Relaxed point defects in SeO2 (Pmc21)

Each is one defect in a periodic cell, named by the atoms that it adds and removes. Nearby atoms may have rearranged, and its site needn't be the most stable one. Unless it was free, the lattice is the bulk crystal's, which may come from another functional.

Br in place of one Se atom (BrO48Se23, charge +1), loosely relaxed in r2SCAN+rVV10:
72
Lattice="-5.0816 -4.4872 -7.329 5.0816 -4.4872 -7.329 0 -8.9745 7.329" pbc="T T T"
Se 0.107 -9.566 -11.062
O -1.212 -8.35 -10.751
O 1.304 -8.232 -10.8
O -0.056 -14.589 -9.495
O 0.132 -10.179 -9.547
Se -2.06 -5.654 -8.669
Se 2.617 -5.619 -8.32
O -2.185 -7.202 -8.206
O 2.608 -7.216 -7.99
Se -0.008 -8.446 -7.397
Se 0.043 -12.872 -7.326
O -1.201 -5.046 -7.215
O 1.265 -14.149 -7.064
O -1.237 -9.74 -7.115
O -3.772 -5.17 -7.092
O 1.312 -5.172 -7.14
O -1.293 -14.038 -7.001
O 1.31 -9.632 -7.019
O 3.812 -5.112 -7.026
O 0.075 -16.663 -5.968
O -0.068 -7.788 -5.893
O 0.08 -12.308 -5.77
Se -2.777 -12.286 -4.679
Se 2.429 -12.339 -4.59
Se -2.597 -7.79 -4.629
Se 2.477 -7.809 -4.613
Se -2.418 -3.359 -4.601
Se 2.587 -3.359 -4.576
O -2.764 -10.701 -4.315
O -2.599 -6.187 -4.297
O 2.462 -6.205 -4.294
O -2.461 -15.214 -4.211
O 2.355 -10.759 -4.212
Se -0.183 -13.959 -3.828
Se -0.074 -9.517 -3.735
Se 0.084 -5.096 -3.679
O -1.357 -12.718 -3.5
O 3.744 -12.752 -3.426
O -3.873 -8.259 -3.423
O -1.345 -8.259 -3.42
O 1.208 -8.296 -3.408
O 3.731 -8.259 -3.393
O -1.226 -3.884 -3.355
O 1.316 -3.8 -3.385
O 1.199 -12.973 -3.336
O -0.287 -14.649 -2.221
O -0.098 -10.159 -2.225
O 0.108 -5.704 -2.157
Se -2.535 -10.085 -0.962
Se 2.613 -10.104 -0.939
Se -2.554 -5.669 -0.914
Se 2.489 -5.644 -0.937
O -2.553 -11.694 -0.688
O 2.673 -11.703 -0.616
O -2.584 -7.266 -0.559
O 2.39 -7.226 -0.534
Se 0.027 -8.445 -0.051
Se -0.056 -3.884 -0.058
Br -4.918 -13.005 -0.049
Se 0.129 -12.808 -0.045
O 1.258 -9.729 0.222
O -1.233 -5.219 0.25
O -1.28 -9.647 0.28
O 1.338 -4.974 0.29
O 0.081 -12.294 1.509
O 0.06 -7.827 1.483
O -0.098 -3.243 1.453
O -2.39 -10.729 3.064
Se -0.13 -9.575 3.627
Se -0.065 -5.007 3.634
O 1.203 -8.368 3.946
O -0.151 -10.15 5.165

Br in place of one Se atom (BrO48Se23, charge -1), loosely relaxed in r2SCAN+rVV10:
72
Lattice="-5.0816 -4.4872 -7.329 5.0816 -4.4872 -7.329 0 -8.9745 7.329" pbc="T T T"
Se -0.058 -9.505 -11.176
O 1.232 -8.269 -10.905
O -1.293 -8.222 -10.804
O -0.019 -10.158 -9.681
O -0.063 -14.624 -9.474
O 1.776 -7.518 -8.355
Se -2.48 -5.595 -8.295
Se 2.492 -6.024 -8.191
O -2.496 -7.202 -7.98
Br 0.033 -17.319 -7.486
Se -0.046 -8.492 -7.445
Se 0.162 -12.875 -7.34
O 1.185 -9.808 -7.171
O -3.875 -5.25 -7.153
O 1.367 -14.169 -7.095
O -1.208 -13.988 -7.011
O -1.336 -9.798 -7.043
O 3.621 -6.365 -7.018
O 1.318 -5.206 -6.96
O -1.268 -5.123 -7.045
O 0.092 -16.654 -5.92
O 0.016 -7.867 -5.923
O 0.194 -12.281 -5.802
Se -2.58 -3.293 -4.746
Se -2.547 -12.252 -4.639
Se 2.498 -12.3 -4.597
Se -2.597 -7.833 -4.617
Se 2.513 -7.762 -4.575
Se 2.493 -3.293 -4.648
O -2.551 -10.657 -4.28
O 2.445 -10.699 -4.257
O -2.62 -6.225 -4.33
O 2.483 -6.178 -4.178
Se -0.031 -14.007 -3.703
Se -0.038 -9.503 -3.724
Se -0.052 -4.985 -3.707
O -1.329 -3.754 -3.474
O -1.253 -12.708 -3.45
O 1.255 -8.283 -3.388
O 3.789 -8.267 -3.381
O -1.27 -8.226 -3.427
O 1.252 -3.767 -3.414
O 1.311 -12.86 -3.339
O -3.785 -8.349 -3.33
O -0.122 -14.624 -2.185
O -0.043 -10.129 -2.204
O -0.081 -5.554 -2.163
Se -2.345 -10.077 -0.935
Se 2.668 -10.062 -0.933
Se -2.487 -5.557 -0.936
Se 2.461 -5.633 -0.911
O 2.375 -7.262 -0.653
O -2.262 -11.669 -0.61
O 2.719 -11.658 -0.584
O -2.31 -7.142 -0.549
Se 0.147 -8.319 -0.067
Se 0.113 -12.95 -0.038
Se 0.021 -3.743 0.062
O 1.335 -9.658 0.218
O -1.185 -9.51 0.311
O 1.202 -5.155 0.255
O -1.363 -4.86 0.341
O 0.076 -12.258 1.46
O 0.183 -7.704 1.455
O 0.204 -3.332 1.653
O -2.568 -10.672 2.932
O 2.49 -10.66 2.988
Se 0.001 -9.493 3.575
Se -0.026 -5.031 3.658
O 1.303 -8.272 3.902
O -1.242 -8.216 3.883
O 0.015 -10.128 5.079

Br in place of one Se atom (BrO48Se23, charge -3), loosely relaxed in r2SCAN+rVV10:
72
Lattice="-5.0816 -4.4872 -7.329 5.0816 -4.4872 -7.329 0 -8.9745 7.329" pbc="T T T"
Se 0.13 -9.495 -11.222
O 1.259 -8.097 -11.021
O -1.259 -8.39 -10.912
O 0.171 -10.112 -9.712
O -0.063 -14.702 -9.492
O -1.892 -7.491 -8.417
O 1.947 -7.448 -8.422
Se -2.513 -5.979 -8.199
Se 2.555 -5.948 -8.098
Br -0.158 -17.104 -7.501
Se -0.021 -12.94 -7.393
Se 0.011 -8.584 -7.441
O -1.234 -9.887 -7.157
O -1.359 -14.086 -7.096
O 1.256 -14.146 -7.07
O 1.299 -9.862 -7.099
O -3.633 -6.297 -6.969
O -1.311 -5.265 -6.975
O 1.273 -5.233 -6.928
O 3.588 -6.33 -6.817
O -0.019 -12.3 -5.876
O 0 -7.961 -5.907
O -0.443 -16.52 -5.784
Se 2.899 -3.231 -4.973
Se -2.372 -3.287 -4.722
Se -2.54 -12.284 -4.636
Se 2.556 -12.276 -4.62
Se -2.674 -7.773 -4.559
O -2.281 -15.131 -4.453
Se 2.514 -7.793 -4.527
O -2.55 -10.682 -4.277
O 2.561 -10.677 -4.257
O -2.653 -6.194 -4.156
O 2.474 -6.225 -4.103
Se 0.008 -13.999 -3.744
Se -0.095 -9.496 -3.704
Se 0.186 -4.893 -3.639
O -1.249 -12.724 -3.458
O 1.311 -3.657 -3.482
O 1.305 -12.746 -3.42
O 1.222 -8.323 -3.36
O -1.296 -8.216 -3.411
O -1.303 -3.796 -3.404
O -3.797 -8.388 -3.272
O 3.75 -8.324 -3.297
O -0.007 -14.614 -2.241
O -0.114 -10.11 -2.169
O 0.103 -5.452 -2.058
Se -2.448 -10.077 -0.923
Se 2.337 -10.024 -0.917
Se 2.393 -5.517 -0.928
Se -2.349 -5.498 -0.848
O -2.315 -11.655 -0.589
O 2.19 -11.603 -0.572
O 2.183 -7.124 -0.583
O -2.174 -7.131 -0.548
Se -0.07 -8.156 -0.058
Se -0.024 -13.049 -0.037
Se 0.046 -3.491 0.185
O -1.294 -9.464 0.303
O 1.204 -9.431 0.323
O 1.37 -4.83 0.348
O -1.278 -4.873 0.407
O -0.075 -12.28 1.423
O -0.059 -7.555 1.471
O 0.091 -3.334 1.842
O -2.345 -10.638 2.896
Se 0.001 -9.56 3.59
Se -0.054 -5.067 3.668
O -1.244 -8.279 3.886
O 1.305 -8.312 3.894
O 0.006 -10.17 5.097

Br in place of one Se atom (BrO48Se23, charge -2, atomic moments summing to 0.8 μB), loosely relaxed in r2SCAN+rVV10:
72
Lattice="-5.0816 -4.4872 -7.329 5.0816 -4.4872 -7.329 0 -8.9745 7.329" pbc="T T T"
Se -0.092 -9.518 -11.167
O 1.239 -8.336 -10.885
O -1.307 -8.211 -10.824
O -0.067 -10.154 -9.662
O -0.105 -14.662 -9.5
O 1.902 -7.489 -8.426
Se 2.592 -6.003 -8.203
Se -2.485 -5.742 -8.156
O -2.216 -7.381 -8.026
Br 0.003 -17.105 -7.479
Se 0.055 -12.905 -7.378
Se -0.047 -8.488 -7.424
O 1.228 -9.79 -7.152
O -1.26 -14.083 -7.059
O 1.33 -14.132 -7.103
O -1.291 -9.786 -7.06
O 3.698 -6.384 -6.982
O -3.71 -5.609 -7.009
O -1.158 -5.176 -6.969
O 1.422 -5.227 -6.979
O 0.074 -12.283 -5.853
O 0.023 -7.879 -5.892
O 0.227 -16.691 -5.802
Se -2.709 -3.301 -4.837
Se 2.47 -3.297 -4.676
Se -2.511 -12.271 -4.612
Se 2.542 -12.288 -4.616
Se -2.614 -7.829 -4.577
Se 2.513 -7.754 -4.576
O 2.535 -10.686 -4.268
O -2.487 -10.673 -4.246
O -2.622 -6.238 -4.22
O 2.484 -6.174 -4.17
Se 0.014 -14.025 -3.73
Se -0.034 -9.503 -3.705
Se -0.11 -4.932 -3.73
O -1.347 -3.697 -3.555
O -1.266 -12.768 -3.412
O 1.286 -12.773 -3.411
O -1.271 -8.25 -3.401
O 1.253 -8.276 -3.39
O 3.778 -8.267 -3.371
O 1.245 -3.753 -3.436
O -3.789 -8.385 -3.3
O 0.011 -14.653 -2.228
O -0.02 -10.115 -2.173
O -0.121 -5.486 -2.172
Se -2.361 -10.065 -0.923
Se 2.499 -10.017 -0.944
Se 2.435 -5.576 -0.894
Se -2.467 -5.503 -0.94
O 2.422 -11.615 -0.674
O -2.219 -11.639 -0.553
O 2.355 -7.208 -0.629
O -2.255 -7.091 -0.578
Se 0.146 -13.005 -0.047
Se 0.067 -8.207 -0.042
Se 0.01 -3.629 0.108
O 1.279 -9.513 0.288
O -1.229 -9.434 0.316
O 1.218 -5.097 0.28
O -1.338 -4.799 0.332
O 0.169 -12.248 1.425
O 0.063 -7.589 1.478
O 0.184 -3.331 1.724
O -2.685 -10.679 2.856
O 2.478 -10.657 2.938
Se 0.03 -9.523 3.564
Se -0.052 -5.048 3.649
O -1.269 -8.293 3.9
O 1.281 -8.247 3.891
O 0.043 -10.172 5.055

Br in place of one Se atom (BrO48Se23, atomic moments summing to 0.9 μB), loosely relaxed in r2SCAN+rVV10:
72
Lattice="-5.0816 -4.4872 -7.329 5.0816 -4.4872 -7.329 0 -8.9745 7.329" pbc="T T T"
Se 0.002 -9.498 -11.135
O 1.21 -8.164 -10.916
O -1.292 -8.273 -10.783
O 0.07 -10.13 -9.632
O -0.045 -14.616 -9.491
Se -2.543 -5.594 -8.327
Se 2.431 -5.823 -8.214
O 2.055 -7.435 -8.025
O -2.637 -7.179 -7.959
Br -0.029 -17.294 -7.535
Se 0.013 -8.439 -7.429
Se 0.121 -12.872 -7.342
O 1.343 -14.162 -7.093
O 1.215 -9.76 -7.115
O -1.29 -9.727 -7.086
O 3.695 -5.771 -7.087
O -1.315 -5.161 -7.085
O -3.845 -5.04 -7.097
O -1.222 -14.034 -7.035
O 1.242 -5.113 -6.98
O -0.122 -16.604 -6.037
O -0.001 -7.819 -5.909
O 0.136 -12.288 -5.804
Se -2.466 -3.304 -4.666
Se -2.503 -12.265 -4.647
Se 2.534 -12.316 -4.584
Se -2.595 -7.82 -4.641
Se 2.51 -7.791 -4.586
Se 2.481 -3.321 -4.613
O -2.635 -6.212 -4.352
O -2.488 -10.665 -4.313
O 2.494 -10.716 -4.249
O 2.477 -6.199 -4.211
Se -0.002 -14.021 -3.69
Se -0.047 -9.511 -3.749
Se -0.013 -5.07 -3.674
O -1.275 -8.212 -3.463
O -1.247 -12.75 -3.428
O -3.768 -12.72 -3.443
O -3.796 -8.334 -3.368
O 1.262 -8.315 -3.394
O 3.797 -8.251 -3.4
O -1.327 -3.874 -3.372
O 1.239 -3.793 -3.388
O 1.32 -12.851 -3.337
O -0.087 -14.638 -2.168
O -0.081 -10.147 -2.236
O -0.01 -5.668 -2.146
Se -2.431 -10.095 -0.97
Se 2.675 -10.106 -0.959
Se -2.503 -5.634 -0.912
Se 2.53 -5.649 -0.943
O -2.412 -11.7 -0.677
O 2.753 -11.719 -0.652
O 2.471 -7.26 -0.642
O -2.427 -7.233 -0.566
Se 0.11 -8.42 -0.085
Se -0.015 -12.896 -0.021
Se 0.02 -3.89 0.012
O 1.328 -9.748 0.189
O -1.204 -9.616 0.26
O 1.259 -5.158 0.263
O -1.309 -5.066 0.341
O 0.139 -7.786 1.426
O -0.059 -12.266 1.505
O 0.092 -3.311 1.55
O -2.412 -10.684 3.011
O 2.495 -10.692 3.044
Se 0.042 -9.485 3.59
Se -0.027 -5.029 3.64
O -1.225 -8.244 3.912
O 0.079 -10.076 5.123

Br in place of one Se atom (BrO48Se23, charge +1), loosely relaxed in HSE06:
72
Lattice="-5.0816 -4.4872 -7.329 5.0816 -4.4872 -7.329 0 -8.9745 7.329" pbc="T T T"
Se 0.115 -9.54 -11.048
O -1.196 -8.344 -10.773
O 1.318 -8.243 -10.789
O -0.053 -14.56 -9.501
O 0.123 -10.149 -9.547
Se -2.045 -5.645 -8.655
Se 2.622 -5.623 -8.297
O -2.143 -7.186 -8.22
O 2.617 -7.204 -7.969
Se -0.001 -8.474 -7.382
Se 0.043 -12.918 -7.323
O -1.182 -5.036 -7.225
O 1.278 -14.158 -7.08
O -1.245 -9.729 -7.117
O -3.774 -5.167 -7.116
O 1.325 -5.165 -7.149
O -1.285 -14.067 -7.026
O 1.303 -9.653 -7.026
O 3.831 -5.11 -7.038
O 0.081 -16.702 -5.987
O -0.052 -7.822 -5.892
O 0.065 -12.358 -5.78
Se -2.789 -12.281 -4.661
Se 2.406 -12.341 -4.578
Se -2.593 -7.793 -4.605
Se 2.48 -7.812 -4.592
Se -2.415 -3.368 -4.574
Se 2.591 -3.356 -4.555
O -2.789 -10.706 -4.322
O -2.59 -6.203 -4.293
O 2.462 -6.221 -4.291
O -2.459 -15.228 -4.198
O 2.335 -10.771 -4.221
Se -0.212 -13.93 -3.828
Se -0.066 -9.49 -3.722
Se 0.088 -5.069 -3.66
O -1.388 -12.702 -3.51
O 1.17 -12.958 -3.356
O 3.713 -12.748 -3.431
O -3.867 -8.252 -3.426
O -1.338 -8.263 -3.43
O 1.213 -8.288 -3.416
O 3.736 -8.26 -3.4
O -1.215 -3.879 -3.358
O 1.331 -3.806 -3.381
O -0.325 -14.617 -2.244
O -0.094 -10.126 -2.227
O 0.102 -5.677 -2.154
Se -2.527 -10.087 -0.957
Se 2.605 -10.102 -0.938
Se -2.549 -5.671 -0.888
Se 2.496 -5.635 -0.92
O -2.551 -11.682 -0.703
O 2.649 -11.691 -0.642
O -2.573 -7.256 -0.557
O 2.396 -7.206 -0.543
Br -4.928 -13.031 -0.046
Se 0.145 -12.823 -0.032
Se 0.026 -8.467 -0.045
Se -0.06 -3.918 -0.041
O 1.272 -9.718 0.206
O -1.27 -9.658 0.257
O -1.243 -5.218 0.262
O 1.333 -4.985 0.278
O 0.093 -12.311 1.505
O 0.053 -7.864 1.477
O -0.089 -3.274 1.451
O -2.387 -10.751 3.068
Se -0.147 -9.538 3.639
Se -0.058 -4.978 3.645
O 1.175 -8.352 3.933
O -0.162 -10.113 5.162

Br in place of one Se atom (BrO48Se23, atomic moments summing to 0.9 μB), loosely relaxed in HSE06:
72
Lattice="-5.0816 -4.4872 -7.329 5.0816 -4.4872 -7.329 0 -8.9745 7.329" pbc="T T T"
Se 0.011 -9.466 -11.126
O 1.224 -8.17 -10.913
O -1.286 -8.266 -10.809
O 0.061 -10.091 -9.635
O -0.044 -14.594 -9.5
Se -2.538 -5.595 -8.308
Se 2.404 -5.823 -8.198
O 2.043 -7.419 -8.017
O -2.626 -7.169 -7.966
Br -0.023 -17.358 -7.528
Se 0.018 -8.47 -7.415
Se 0.123 -12.905 -7.337
O 1.351 -14.165 -7.1
O 1.225 -9.763 -7.126
O -1.286 -9.718 -7.094
O 3.679 -5.738 -7.101
O -1.328 -5.156 -7.084
O -3.854 -5.067 -7.111
O -1.216 -14.046 -7.046
O 1.223 -5.119 -6.993
O -0.118 -16.662 -6.059
O 0.007 -7.856 -5.909
O 0.141 -12.315 -5.818
Se -2.509 -12.264 -4.636
Se 2.524 -12.321 -4.572
Se -2.594 -7.818 -4.61
Se 2.505 -7.795 -4.566
Se -2.463 -3.305 -4.646
Se 2.481 -3.321 -4.602
O -2.489 -10.676 -4.319
O 2.488 -10.733 -4.258
O -2.635 -6.225 -4.328
O 2.477 -6.216 -4.209
Se -0.014 -13.993 -3.68
Se -0.052 -9.491 -3.736
Se -0.008 -5.036 -3.662
O -1.278 -8.218 -3.461
O 1.311 -12.846 -3.352
O -1.254 -12.743 -3.444
O -3.801 -8.329 -3.375
O 1.254 -8.312 -3.405
O 3.791 -8.262 -3.404
O -1.317 -3.853 -3.383
O 1.248 -3.792 -3.395
O -0.104 -14.6 -2.17
O -0.084 -10.122 -2.237
O -0.008 -5.632 -2.15
Se -2.426 -10.092 -0.954
Se 2.683 -10.11 -0.946
Se -2.501 -5.625 -0.902
Se 2.532 -5.645 -0.927
O -2.401 -11.684 -0.676
O 2.766 -11.705 -0.649
O -2.426 -7.213 -0.592
O 2.482 -7.241 -0.646
Se 0.119 -8.448 -0.076
Se -0.03 -12.915 -0.008
Se 0.026 -3.92 0.024
O 1.339 -9.741 0.178
O -1.198 -9.615 0.249
O 1.27 -5.162 0.26
O -1.305 -5.07 0.326
O 0.153 -7.825 1.425
O -0.071 -12.288 1.5
O 0.089 -3.341 1.546
O -2.413 -10.697 3.011
O 2.489 -10.705 3.039
Se 0.042 -9.455 3.599
Se -0.029 -5.005 3.647
O -1.231 -8.242 3.896
O 1.309 -8.222 3.874
O 0.084 -10.042 5.118

Br in place of one Se atom (BrO48Se23, charge -1), loosely relaxed in HSE06:
72
Lattice="-5.0816 -4.4872 -7.329 5.0816 -4.4872 -7.329 0 -8.9745 7.329" pbc="T T T"
Se -0.049 -9.477 -11.161
O 1.233 -8.262 -10.909
O -1.296 -8.229 -10.819
O -0.011 -10.12 -9.677
O -0.066 -14.595 -9.482
O 1.752 -7.518 -8.322
Se -2.485 -5.601 -8.27
Se 2.478 -6.046 -8.161
O -2.503 -7.193 -7.966
Br 0.048 -17.351 -7.478
Se -0.047 -8.512 -7.439
Se 0.162 -12.905 -7.346
O 1.183 -9.804 -7.18
O -3.867 -5.233 -7.154
O 1.38 -14.166 -7.115
O -1.337 -9.786 -7.063
O -1.198 -14.006 -7.03
O 3.605 -6.397 -7.01
O 1.306 -5.223 -6.966
O -1.277 -5.128 -7.048
O 0.068 -16.694 -5.932
O 0.013 -7.899 -5.928
O 0.198 -12.307 -5.827
Se -2.579 -3.29 -4.724
Se 2.498 -12.305 -4.577
Se -2.552 -12.249 -4.623
Se -2.594 -7.837 -4.591
Se 2.517 -7.758 -4.563
Se 2.491 -3.295 -4.637
O -2.553 -10.664 -4.285
O 2.454 -10.715 -4.264
O -2.619 -6.244 -4.321
O 2.489 -6.189 -4.171
Se -0.036 -13.976 -3.694
Se -0.03 -9.479 -3.713
Se -0.048 -4.955 -3.701
O -1.258 -12.697 -3.467
O -1.332 -3.751 -3.489
O 1.3 -12.841 -3.353
O 1.257 -8.28 -3.41
O 3.791 -8.259 -3.398
O -1.265 -8.229 -3.435
O 1.251 -3.757 -3.427
O -3.783 -8.344 -3.333
O -0.136 -14.588 -2.193
O -0.038 -10.101 -2.207
O -0.082 -5.518 -2.175
Se -2.341 -10.07 -0.931
Se 2.669 -10.069 -0.917
Se 2.463 -5.628 -0.904
Se -2.486 -5.546 -0.913
O 2.378 -7.238 -0.663
O 2.72 -11.653 -0.589
O -2.252 -11.649 -0.626
O -2.304 -7.122 -0.568
Se 0.146 -8.35 -0.057
Se 0.104 -12.981 -0.026
Se 0.029 -3.779 0.077
O 1.345 -9.656 0.218
O 1.202 -5.157 0.247
O -1.177 -9.514 0.297
O -1.358 -4.873 0.339
O 0.182 -7.734 1.449
O 0.075 -12.29 1.455
O 0.213 -3.357 1.645
O -2.569 -10.681 2.931
O 2.492 -10.674 2.985
Se 0.004 -9.465 3.589
Se -0.025 -5.004 3.669
O 1.297 -8.259 3.895
O -1.25 -8.224 3.882
O 0.018 -10.095 5.079

Br in place of one Se atom (BrO48Se23, charge -2, atomic moments summing to 0.8 μB), loosely relaxed in HSE06:
72
Lattice="-5.0816 -4.4872 -7.329 5.0816 -4.4872 -7.329 0 -8.9745 7.329" pbc="T T T"
Se -0.098 -9.492 -11.156
O 1.232 -8.335 -10.892
O -1.316 -8.217 -10.834
O -0.073 -10.122 -9.664
O -0.107 -14.632 -9.51
O 1.862 -7.498 -8.383
Se 2.578 -6.038 -8.173
Se -2.458 -5.759 -8.124
O -2.2 -7.383 -7.993
Br 0.016 -17.147 -7.468
Se 0.052 -12.934 -7.381
Se -0.05 -8.516 -7.413
O 1.224 -9.792 -7.158
O -1.26 -14.093 -7.078
O 1.33 -14.134 -7.128
O -1.303 -9.786 -7.072
O 3.682 -6.429 -6.986
O -3.686 -5.593 -7.01
O -1.143 -5.19 -6.964
O 1.422 -5.25 -6.977
O 0.072 -12.314 -5.873
O 0.023 -7.92 -5.891
O 0.216 -16.716 -5.82
Se -2.713 -3.304 -4.813
Se 2.466 -3.297 -4.663
Se -2.515 -12.267 -4.595
Se 2.544 -12.292 -4.596
Se -2.612 -7.831 -4.555
Se 2.515 -7.754 -4.562
O -2.488 -10.681 -4.254
O 2.541 -10.701 -4.27
O -2.621 -6.253 -4.219
O 2.49 -6.189 -4.166
Se 0.012 -13.992 -3.726
Se -0.03 -9.478 -3.694
Se -0.111 -4.899 -3.727
O -1.355 -3.681 -3.579
O -1.264 -12.758 -3.429
O 1.287 -12.769 -3.425
O -1.271 -8.251 -3.41
O 1.253 -8.273 -3.405
O 3.78 -8.265 -3.391
O 1.238 -3.742 -3.45
O -3.789 -8.381 -3.308
O 0.007 -14.617 -2.24
O -0.014 -10.08 -2.176
O -0.136 -5.442 -2.187
Se -2.36 -10.049 -0.912
Se 2.498 -10.011 -0.932
Se 2.439 -5.569 -0.89
Se -2.467 -5.491 -0.915
O 2.417 -11.594 -0.68
O 2.349 -7.186 -0.654
O -2.219 -11.611 -0.563
O -2.245 -7.069 -0.581
Se 0.159 -13.042 -0.033
Se 0.065 -8.222 -0.031
Se 0.018 -3.662 0.12
O 1.285 -9.498 0.276
O -1.23 -9.423 0.308
O 1.214 -5.095 0.263
O -1.339 -4.803 0.332
O 0.187 -12.283 1.42
O 0.07 -7.609 1.475
O 0.199 -3.352 1.718
O -2.709 -10.693 2.852
O 2.475 -10.671 2.935
Se 0.034 -9.491 3.576
Se -0.048 -5.021 3.656
O -1.271 -8.295 3.893
O 1.286 -8.241 3.889
O 0.044 -10.146 5.046

Br in place of one Se atom (BrO48Se23, charge -3), loosely relaxed in HSE06:
72
Lattice="-5.0816 -4.4872 -7.329 5.0816 -4.4872 -7.329 0 -8.9745 7.329" pbc="T T T"
Se 0.132 -9.479 -11.214
O 1.271 -8.12 -11.02
O -1.246 -8.388 -10.922
O 0.163 -10.1 -9.721
O -0.056 -14.669 -9.49
O -1.871 -7.503 -8.388
O 1.926 -7.458 -8.392
Se -2.506 -6.012 -8.168
Se 2.537 -5.974 -8.066
Br -0.181 -17.134 -7.462
Se -0.021 -12.956 -7.397
Se 0.015 -8.604 -7.446
O -1.237 -9.88 -7.182
O -1.36 -14.077 -7.113
O 1.262 -14.137 -7.091
O 1.304 -9.851 -7.123
O -3.623 -6.34 -6.97
O -1.31 -5.296 -6.97
O 1.257 -5.259 -6.923
O 3.57 -6.358 -6.816
O -0.014 -12.325 -5.892
O 0.001 -8 -5.919
O -0.471 -16.531 -5.781
Se 2.903 -3.23 -4.953
Se -2.371 -3.295 -4.704
Se -2.535 -12.286 -4.617
Se 2.563 -12.281 -4.598
O -2.261 -15.139 -4.464
Se -2.667 -7.776 -4.544
Se 2.526 -7.791 -4.518
O -2.55 -10.696 -4.281
O 2.561 -10.694 -4.264
O -2.661 -6.21 -4.155
O 2.488 -6.237 -4.104
Se 0.008 -13.979 -3.737
Se -0.085 -9.476 -3.702
Se 0.189 -4.856 -3.623
O -1.247 -12.723 -3.468
O 1.321 -3.642 -3.492
O 1.305 -12.754 -3.434
O 1.225 -8.32 -3.391
O -1.295 -8.218 -3.433
O -1.292 -3.778 -3.414
O -3.798 -8.382 -3.286
O 3.747 -8.33 -3.304
O -0.01 -14.588 -2.249
O -0.103 -10.079 -2.179
O 0.106 -5.405 -2.061
Se -2.45 -10.059 -0.918
Se 2.338 -10.004 -0.905
Se 2.388 -5.499 -0.915
Se -2.346 -5.489 -0.848
O -2.319 -11.626 -0.608
O 2.187 -11.569 -0.578
O -2.158 -7.1 -0.57
O 2.165 -7.09 -0.598
Se -0.034 -13.093 -0.016
Se -0.066 -8.173 -0.047
Se 0.042 -3.524 0.196
O -1.295 -9.453 0.29
O 1.207 -9.414 0.318
O 1.36 -4.823 0.348
O -1.275 -4.862 0.391
O -0.092 -12.317 1.424
O -0.061 -7.575 1.468
O 0.073 -3.35 1.833
O -2.355 -10.66 2.887
Se 0.002 -9.528 3.609
Se -0.05 -5.043 3.684
O -1.247 -8.276 3.889
O 1.309 -8.311 3.886
O 0.008 -10.134 5.099
